Relaxed structures from a DFT study of the aqueous cleavage of the Si-O bond of Si(OH)3-OSi(OH)3 (a cluster model of SiO2) by acid hydrolysis with H3O⁺; no further explicit waters

They can include metastable forms and fragments. Learned potentials proposed many of the starting structures.

The reactants' complex (9 H, 8 O and 2 Si atoms, charge +1, singlet), relaxed in B3LYP-D4 in a continuum of water:
19
pbc="F F F"
O -0.587 -0.675 -1.874
Si 0.884 0.009 -1.544
O 2.114 -1.023 -1.789
O 1.232 1.244 -2.536
O 0.733 0.471 -0.005
Si 0.586 0.512 1.601
O 1.705 -0.372 2.378
O -0.948 -0.061 1.848
O 0.802 2.001 2.207
O -2.422 -0.865 -0.089
H -0.77 -1.043 -2.754
H 2.137 -1.869 -1.317
H 0.636 2.006 -2.59
H 1.763 -1.327 2.221
H -1.3 -0.153 2.748
H 0.253 2.735 1.893
H -1.757 -0.813 -0.868
H -1.912 -0.538 0.739
H -3.149 -0.238 -0.267

The products' complex (9 H, 8 O and 2 Si atoms, charge +1, singlet), relaxed in B3LYP-D4 in a continuum of water:
19
pbc="F F F"
O 1.479 -0.654 1.19
Si 0.792 -2.043 0.774
O -0.217 -2.759 1.809
O 1.855 -3.189 0.387
O -0.129 -1.614 -0.622
Si -0.609 2.062 -0.518
O 0.228 3.335 -1.065
O -2.145 2.57 -0.571
O -0.146 1.484 0.941
O -0.33 0.706 -1.441
H 0.952 0.184 1.202
H -0.953 -2.272 2.21
H 2.595 -3.001 -0.21
H 1.195 3.295 -1.125
H -2.864 1.985 -0.287
H -0.353 1.966 1.757
H -0.334 0.762 -2.411
H -0.798 -2.202 -1.02
H -0.217 -0.616 -1.003

An intermediate (9 H, 8 O and 2 Si atoms, charge +1, singlet), relaxed in B3LYP-D4 in a continuum of water:
19
pbc="F F F"
O 1.198 -1.274 -2.011
Si 1.663 -1.09 -0.473
O 3.262 -0.868 -0.54
O 1.314 -2.289 0.56
O 0.989 0.363 0.135
Si -0.889 0.765 0.268
O -0.788 1.977 -0.825
O -0.786 1.091 1.867
O -1.091 -0.789 -0.216
O -2.74 1.093 0.325
H 0.248 -1.341 -2.198
H 3.815 -0.963 0.25
H 0.381 -2.454 0.772
H 0.049 2.11 -1.294
H 0.035 0.865 2.33
H -1.973 -1.119 -0.441
H 1.614 1.061 0.408
H -3.073 1.919 -0.073
H -3.228 0.943 1.156
